Relaxed structures: Pm-3m RbCaF3(100) on Fm-3m SnF3(100)

2 cells of RbCaF3(100) on 1 of SnF3(100), with [01-1] along [011]; the film is strained by −2.2% and −2.2% in the plane and +1.0% along its normal. The learned potential PET-MAD placed the film on the substrate, for up to three pairs of terminations. DFT then relaxed up to 6 Å on each side of the interface, with the rest of the substrate held and the rest of the film rigid, and the same atoms of each slab alone.

The interface (10 Ca, 60 F, 10 Rb and 10 Sn atoms), relaxed in r2SCAN+rVV10:
90
Lattice="6.1395 0 0 0 6.1395 0 0 0 56" pbc="T T F"
F 6.086 0.199 7.415
F 1.417 4.397 9.035
Sn 3.081 2.627 9.097
F 4.707 4.386 9.071
Sn 6.131 5.793 9.244
F 1.4 1.028 9.706
F 4.718 1.019 9.744
F 3.069 3.047 11.24
F 0.011 5.295 11.166
Sn 0 0 13.27
F 1.667 1.667 13.27
F 4.472 1.667 13.27
Sn 3.07 3.07 13.27
F 1.667 4.472 13.27
F 4.472 4.472 13.27
F 3.07 3.07 15.253
F 0 0 15.628
Sn 0 0 17.611
F 1.402 1.402 17.611
F 4.737 1.402 17.611
Sn 3.07 3.07 17.611
F 1.402 4.737 17.611
F 4.737 4.737 17.611
F 0 0 19.594
F 3.07 3.07 19.969
Sn 0 0 21.952
F 1.667 1.667 21.952
F 4.472 1.667 21.952
Sn 3.07 3.07 21.952
F 1.667 4.472 21.952
F 4.472 4.472 21.952
F 3.069 3.123 23.912
F 0.572 5.466 24.331
F 4.908 0.871 24.964
Sn 3.444 2.409 26.087
Sn 6.134 5.867 26.187
F 4.756 4.448 26.436
F 1.381 1.123 26.488
F 1.389 4.451 26.515
F 4.868 1.009 27.298
F 3.144 2.762 28.425
F 0.228 5.622 28.376
Rb 3.055 5.59 28.536
Rb 0.273 2.809 28.569
F 1.945 0.921 30.689
F 5.074 1.462 30.721
Ca 3.256 2.683 30.679
F 4.528 4.486 30.696
Ca 0.151 5.786 30.672
F 1.505 4.04 30.777
F 3.247 2.68 32.911
F 0.15 5.778 32.904
Rb 0.175 2.705 32.977
Rb 3.221 5.752 32.956
F 1.699 1.16 35.144
F 4.769 1.16 35.144
Ca 3.234 2.695 35.144
F 1.699 4.23 35.144
F 4.769 4.23 35.144
Ca 0.164 5.764 35.144
Rb 0.164 2.695 37.385
F 3.234 2.695 37.385
F 0.164 5.764 37.385
Rb 3.234 5.764 37.385
F 1.699 1.16 39.627
F 4.769 1.16 39.627
Ca 3.234 2.695 39.627
F 1.699 4.23 39.627
F 4.769 4.23 39.627
Ca 0.164 5.764 39.627
Rb 0.164 2.695 41.868
F 3.234 2.695 41.868
F 0.164 5.764 41.868
Rb 3.234 5.764 41.868
F 1.699 1.16 44.11
F 4.769 1.16 44.11
Ca 3.234 2.695 44.11
F 1.699 4.23 44.11
F 4.769 4.23 44.11
Ca 0.164 5.764 44.11
F 3.237 2.696 46.348
F 0.168 5.766 46.348
Rb 0.165 2.696 46.368
Rb 3.234 5.766 46.368
F 1.697 1.161 48.536
Ca 3.235 2.694 48.528
F 4.767 4.231 48.536
Ca 0.165 5.764 48.528
F 4.766 1.156 48.558
F 1.696 4.226 48.558

The strained slab of Pm-3m RbCaF3(100) alone (10 Ca, 30 F and 10 Rb atoms), relaxed in r2SCAN+rVV10:
50
Lattice="6.1395 0 0 0 6.1395 0 0 0 33.6" pbc="T T F"
F 3.237 2.705 6.745
F 0.187 5.746 6.744
Rb 0.179 2.708 6.821
Rb 3.242 5.768 6.823
F 2.026 0.842 9
F 5.095 1.475 8.988
Ca 3.243 2.695 8.968
F 1.387 3.906 9.009
F 4.457 4.55 9.003
Ca 0.174 5.763 8.967
F 3.248 2.688 11.219
F 0.177 5.769 11.219
Rb 0.174 2.686 11.288
Rb 3.24 5.767 11.29
F 1.709 1.156 13.458
F 4.778 1.156 13.458
Ca 3.244 2.691 13.458
F 1.709 4.226 13.458
F 4.778 4.226 13.458
Ca 0.174 5.761 13.458
Rb 0.174 2.691 15.699
F 3.244 2.691 15.699
F 0.174 5.761 15.699
Rb 3.244 5.761 15.699
F 1.709 1.156 17.941
F 4.778 1.156 17.941
Ca 3.244 2.691 17.941
F 1.709 4.226 17.941
F 4.778 4.226 17.941
Ca 0.174 5.761 17.941
Rb 0.174 2.691 20.183
F 3.244 2.691 20.183
F 0.174 5.761 20.183
Rb 3.244 5.761 20.183
F 1.709 1.156 22.424
F 4.778 1.156 22.424
Ca 3.244 2.691 22.424
F 1.709 4.226 22.424
F 4.778 4.226 22.424
Ca 0.174 5.761 22.424
Rb 0.174 2.693 24.682
F 3.247 2.693 24.663
F 0.177 5.763 24.663
Rb 3.244 5.763 24.682
F 1.707 1.158 26.85
Ca 3.244 2.691 26.843
F 4.777 4.228 26.85
Ca 0.175 5.761 26.843
F 4.776 1.153 26.872
F 1.706 4.222 26.872

The interface (10 Ca, 60 F, 10 Rb and 10 Sn atoms), relaxed in r2SCAN+rVV10:
90
Lattice="6.1395 0 0 0 6.1395 0 0 0 56" pbc="T T F"
F 6.086 0.199 6.942
Sn 3.081 2.627 8.625
F 1.417 4.397 8.562
F 4.707 4.386 8.598
Sn 6.131 5.793 8.771
F 1.4 1.028 9.234
F 4.718 1.019 9.271
F 0.011 5.295 10.693
F 3.069 3.047 10.768
Sn 0 0 12.797
F 1.667 1.667 12.797
F 4.472 1.667 12.797
Sn 3.07 3.07 12.797
F 1.667 4.472 12.797
F 4.472 4.472 12.797
F 3.07 3.07 14.78
F 0 0 15.155
Sn 0 0 17.138
F 1.402 1.402 17.138
F 4.737 1.402 17.138
Sn 3.07 3.07 17.138
F 1.402 4.737 17.138
F 4.737 4.737 17.138
F 0 0 19.121
F 3.07 3.07 19.497
Sn 0 0 21.48
F 1.667 1.667 21.48
F 4.472 1.667 21.48
Sn 3.07 3.07 21.48
F 1.667 4.472 21.48
F 4.472 4.472 21.48
F 3.029 3.049 23.452
F 1.141 0.357 23.755
F 5.356 4.624 24.297
F 5.06 1.125 25.326
Sn 0.317 5.864 25.398
Sn 3.732 3.234 25.683
F 1.754 4.5 25.684
F 1.35 0.91 26.59
F 5.349 4.944 26.795
F 3.365 3.075 27.958
Ca 1.768 1.505 28.854
Ca 4.875 4.617 28.992
F 0.249 3.049 29.15
F 3.323 0 29.168
F 0.261 6.137 29.365
F 1.983 1.73 31.095
Rb 4.886 1.515 31.208
F 4.671 4.405 31.157
Rb 1.773 4.625 31.209
F 0.264 0.005 33.363
F 3.334 0.005 33.363
Ca 1.799 1.54 33.363
F 0.264 3.075 33.363
F 3.334 3.075 33.363
Ca 4.869 4.61 33.363
F 1.799 1.54 35.605
Rb 4.869 1.54 35.605
Rb 1.799 4.61 35.605
F 4.869 4.61 35.605
F 0.264 0.005 37.846
F 3.334 0.005 37.846
Ca 1.799 1.54 37.846
F 0.264 3.075 37.846
F 3.334 3.075 37.846
Ca 4.869 4.61 37.846
F 1.799 1.54 40.088
Rb 4.869 1.54 40.088
Rb 1.799 4.61 40.088
F 4.869 4.61 40.088
F 0.264 0.005 42.33
F 3.334 0.005 42.33
Ca 1.799 1.54 42.33
F 0.264 3.075 42.33
F 3.334 3.075 42.33
Ca 4.869 4.61 42.33
Rb 4.865 1.538 44.542
Rb 1.796 4.607 44.542
F 1.802 1.543 44.563
F 4.872 4.613 44.563
F 0.263 0.005 46.78
F 3.328 0 46.785
Ca 1.797 1.538 46.813
F 0.259 3.07 46.785
F 3.333 3.075 46.78
Ca 4.867 4.608 46.813
Rb 4.872 1.542 48.86
Rb 1.803 4.612 48.86
F 1.806 1.545 49.037
F 4.876 4.614 49.037

The strained slab of Pm-3m RbCaF3(100) alone (10 Ca, 30 F and 10 Rb atoms), relaxed in r2SCAN+rVV10:
50
Lattice="6.1395 0 0 0 6.1395 0 0 0 33.6" pbc="T T F"
F 3.513 0.184 6.753
Ca 1.801 1.541 6.776
F 0.086 2.897 6.754
F 3.161 3.252 6.805
Ca 4.872 4.611 6.776
F 0.445 5.967 6.785
F 1.797 1.535 8.961
Rb 4.866 1.542 8.956
Rb 1.8 4.621 8.967
F 4.874 4.62 8.961
F 0.263 0.01 11.2
F 3.333 0.01 11.2
Ca 1.798 1.545 11.2
F 0.263 3.08 11.2
F 3.333 3.08 11.2
Ca 4.867 4.615 11.2
F 1.798 1.545 13.441
Rb 4.867 1.545 13.441
Rb 1.798 4.615 13.441
F 4.867 4.615 13.441
F 0.263 0.01 15.683
F 3.333 0.01 15.683
Ca 1.798 1.545 15.683
F 0.263 3.08 15.683
F 3.333 3.08 15.683
Ca 4.867 4.615 15.683
F 1.798 1.545 17.925
Rb 4.867 1.545 17.925
Rb 1.798 4.615 17.925
F 4.867 4.615 17.925
F 0.263 0.01 20.166
F 3.333 0.01 20.166
Ca 1.798 1.545 20.166
F 0.263 3.08 20.166
F 3.333 3.08 20.166
Ca 4.867 4.615 20.166
F 1.801 1.548 22.4
Rb 4.864 1.543 22.378
Rb 1.795 4.612 22.378
F 4.871 4.618 22.4
F 0.262 0.01 24.617
F 3.327 0.005 24.622
Ca 1.796 1.543 24.649
F 0.258 3.075 24.622
F 3.331 3.079 24.617
Ca 4.866 4.613 24.649
Rb 4.871 1.547 26.696
Rb 1.802 4.617 26.696
F 1.805 1.55 26.873
F 4.875 4.62 26.873
